Relaxed surfaces of WSc5Zr2N8 (C2/m)

Miller indices refer to the conventional cell with roughly a = 10.9 Å, b = 6.3 Å, c = 6.3 Å, beta = 125.3°. A slab's termination, or an adsorbate's site, needn't be the most stable one. Unless it was free, the lattice is the bulk crystal's, which may come from another functional.

A (100) slab (16 N, 10 Sc, 2 W and 4 Zr atoms), relaxed in RPBE with the first 16 atoms held:
32
Lattice="6.3979 0 0 0 6.3977 0 0 0 21.8058" pbc="T T F"
N 3.205 3.199 6.223
N 3.239 0 6.287
N 6.392 0 6.264
N 6.395 3.199 6.288
Sc 1.631 1.616 6.367
Zr 4.799 1.614 6.393
Sc 1.631 4.782 6.367
Zr 4.799 4.784 6.393
Sc 0.036 0 8.531
Sc 3.235 0 8.531
N 1.66 1.623 8.528
N 4.811 1.623 8.534
Sc 0.036 3.199 8.531
W 3.235 3.199 8.531
N 1.66 4.774 8.528
N 4.811 4.774 8.534
N 0.018 0 10.779
N 3.255 0 10.828
Zr 1.655 1.602 10.779
Sc 4.837 1.612 10.77
N 0.049 3.199 10.828
N 3.262 3.199 10.833
Zr 1.655 4.796 10.779
Sc 4.837 4.785 10.77
W 0.071 0 12.792
Sc 3.287 0 13.028
Sc 0.047 3.199 13.029
Sc 3.253 3.199 12.968
N 1.6 1.54 13.07
N 4.936 1.524 13.056
N 1.6 4.858 13.07
N 4.936 4.874 13.056

A (100) slab (16 N, 10 Sc, 2 W and 4 Zr atoms), relaxed in RPBE with the first 16 atoms held:
32
Lattice="6.3979 0 0 0 6.3977 0 0 0 21.8058" pbc="T T F"
N 1.613 1.546 6.227
N 4.939 1.527 6.244
N 1.613 4.852 6.227
N 4.939 4.871 6.244
Sc 3.289 0 6.276
Sc 0.057 3.199 6.275
Sc 3.261 3.199 6.358
W 0.079 0 6.49
N 0.044 0 8.494
N 3.247 0 8.513
Zr 1.654 1.599 8.514
Sc 4.853 1.599 8.514
N 0.062 3.199 8.514
N 3.264 3.199 8.534
Zr 1.654 4.798 8.514
Sc 4.853 4.798 8.514
Sc 0.066 0 10.714
Sc 3.217 0 10.746
Sc 0.068 3.199 10.749
W 3.196 3.199 10.697
N 1.65 1.615 10.827
N 4.813 1.619 10.821
N 1.65 4.783 10.827
N 4.813 4.779 10.821
Zr 4.812 1.605 12.916
Zr 4.812 4.792 12.916
N 3.244 0 13.027
N 6.395 0 13.046
Sc 1.629 1.609 12.955
N 0.001 3.199 13.027
N 3.218 3.199 13.04
Sc 1.629 4.788 12.955

A (100) slab with CO added as an adsorbate (1 C, 16 N, 1 O, 10 Sc, 2 W and 4 Zr atoms), relaxed in RPBE with the first 16 atoms held:
34
Lattice="0 6.3977 0 -6.3979 0 0 0 0 21.8058" pbc="T T F"
N -3.193 3.199 6.223
N -3.159 0 6.287
N -0.006 0 6.264
N -0.003 3.199 6.288
Sc -4.767 1.616 6.367
Zr -1.599 1.614 6.393
Sc -4.767 4.782 6.367
Zr -1.599 4.784 6.393
Sc -6.362 0 8.531
Sc -3.163 0 8.531
N -4.738 1.623 8.528
N -1.587 1.623 8.534
Sc -6.362 3.199 8.531
W -3.163 3.199 8.531
N -4.738 4.774 8.528
N -1.587 4.774 8.534
N -6.363 0 10.736
Zr -4.766 1.583 10.848
Sc -1.542 1.591 10.831
N -3.152 3.199 10.816
Zr -4.766 4.815 10.848
Sc -1.542 4.807 10.831
N -3.155 0 10.855
N -6.342 3.199 10.856
N -4.727 1.601 13.05
N -1.514 1.584 13.04
Sc -3.123 3.199 12.996
N -4.727 4.796 13.05
N -1.514 4.814 13.04
W -6.304 6.397 13.036
Sc -3.09 0 13.102
Sc -6.359 3.198 13.106
C -6.253 6.396 15.012
O -6.204 6.396 16.189

A (11-1) slab (16 N, 10 Sc, 2 W and 4 Zr atoms), relaxed in RPBE with the first 16 atoms held:
32
Lattice="6.3782 0 0 0.0028 6.4146 0 0 0 21.8272" pbc="T T F"
N 6.367 0.011 9.736
N 3.176 0.006 9.765
Sc 1.586 1.613 9.77
Sc 4.775 1.613 9.77
N 3.183 3.214 9.803
N 6.374 3.22 9.775
Zr 1.588 4.82 9.77
Sc 4.777 4.82 9.77
Sc 3.171 0.018 12.032
Sc 6.36 0.018 12.032
N 1.603 1.644 12.031
N 4.747 1.631 12.024
W 3.172 3.226 12.032
Zr 6.361 3.226 12.032
N 1.598 4.82 12.039
N 4.742 4.807 12.032
N 1.562 4.849 7.431
N 1.532 1.53 7.475
N 4.824 1.547 7.479
N 4.854 4.886 7.475
Zr 3.192 0.008 7.585
Sc 3.183 3.213 7.624
Sc 6.372 3.2 7.559
W 0.026 6.388 7.745
Sc 1.573 1.623 14.214
Zr 4.732 1.636 14.175
Sc 1.593 4.83 14.201
Sc 4.75 4.846 14.214
N 3.177 0.042 14.283
N 6.336 0.041 14.281
N 3.158 3.24 14.283
N 6.34 3.221 14.273

A (11-1) slab (16 N, 10 Sc, 2 W and 4 Zr atoms), relaxed in RPBE with the first 16 atoms held:
32
Lattice="6.3782 0 0 0.0028 6.4146 0 0 0 21.8272" pbc="T T F"
N 1.532 1.53 6.225
N 4.824 1.547 6.229
N 1.562 4.849 6.181
N 4.854 4.886 6.225
Zr 3.192 0.008 6.335
Sc 6.372 3.2 6.309
Sc 3.183 3.213 6.374
W 0.026 6.388 6.495
N 3.176 0.006 8.515
N 6.367 0.011 8.486
Sc 1.586 1.613 8.52
Sc 4.775 1.613 8.52
N 6.374 3.22 8.525
Zr 1.588 4.82 8.52
Sc 4.777 4.82 8.52
N 3.183 3.214 8.553
Sc 6.377 0.008 10.739
W 3.137 3.241 10.7
Sc 3.162 0 10.755
N 1.603 1.628 10.816
N 4.744 1.636 10.821
Zr 0.023 3.24 10.751
N 1.602 4.839 10.837
N 4.746 4.81 10.815
Zr 4.745 1.628 12.928
N 3.182 0.04 13.039
N 6.339 0.042 13.03
Sc 1.578 1.621 12.967
N 3.168 3.233 12.999
N 6.346 3.22 13.02
Sc 1.593 4.836 12.973
Sc 4.755 4.842 12.959

A (11-1) slab (16 N, 10 Sc, 2 W and 4 Zr atoms), relaxed in RPBE with the first 16 atoms held:
32
Lattice="6.3782 0 0 0.0028 6.4146 0 0 0 21.8272" pbc="T T F"
N 3.177 0.042 6.294
N 6.336 0.041 6.296
N 3.158 3.24 6.294
N 6.34 3.221 6.304
Sc 1.573 1.623 6.363
Zr 4.732 1.636 6.403
Sc 1.593 4.83 6.377
Sc 4.75 4.846 6.363
Sc 3.171 0.018 8.546
Sc 6.36 0.018 8.546
N 1.603 1.644 8.546
W 3.172 3.226 8.546
Zr 6.361 3.226 8.546
N 1.598 4.82 8.538
N 4.742 4.807 8.546
N 4.747 1.631 8.553
N 6.349 0.026 10.815
Sc 1.597 1.64 10.772
Sc 4.766 1.639 10.779
N 3.179 3.215 10.833
N 6.363 3.209 10.842
Zr 1.574 4.808 10.793
Sc 4.757 4.794 10.77
N 3.183 0.013 10.858
W 0.017 6.391 12.806
Zr 3.191 0.014 12.992
Sc 3.176 3.218 12.97
Sc 6.364 3.197 13.019
N 1.519 1.524 13.086
N 4.819 1.548 13.09
N 1.554 4.855 13.132
N 4.853 4.894 13.087

A (11-1) slab with CO added as an adsorbate (1 C, 16 N, 1 O, 10 Sc, 2 W and 4 Zr atoms), relaxed in RPBE with the first 16 atoms held:
34
Lattice="6.3782 0 0 0.0028 6.4146 0 0 0 21.8272" pbc="T T F"
N 3.177 0.042 6.294
N 6.336 0.041 6.296
N 3.158 3.24 6.294
N 6.34 3.221 6.304
Sc 1.573 1.623 6.363
Zr 4.732 1.636 6.403
Sc 1.593 4.83 6.377
Sc 4.75 4.846 6.363
Sc 3.171 0.018 8.546
Sc 6.36 0.018 8.546
N 1.603 1.644 8.546
W 3.172 3.226 8.546
Zr 6.361 3.226 8.546
N 1.598 4.82 8.538
N 4.742 4.807 8.546
N 4.747 1.631 8.553
N 6.365 0.011 10.767
Sc 1.566 1.6 10.839
Sc 4.789 1.612 10.824
N 3.177 3.218 10.806
Zr 1.563 4.826 10.833
Sc 4.792 4.833 10.836
N 3.178 0.008 10.912
N 6.371 3.216 10.873
Sc 3.191 3.208 12.976
Zr 3.204 0.016 13.068
N 1.591 1.585 13.052
N 4.781 1.588 13.06
Sc 6.368 3.19 13.084
N 1.607 4.81 13.069
N 4.788 4.833 13.053
W 0.01 6.4 13.078
C 0.031 6.381 15.054
O 0.05 6.36 16.234
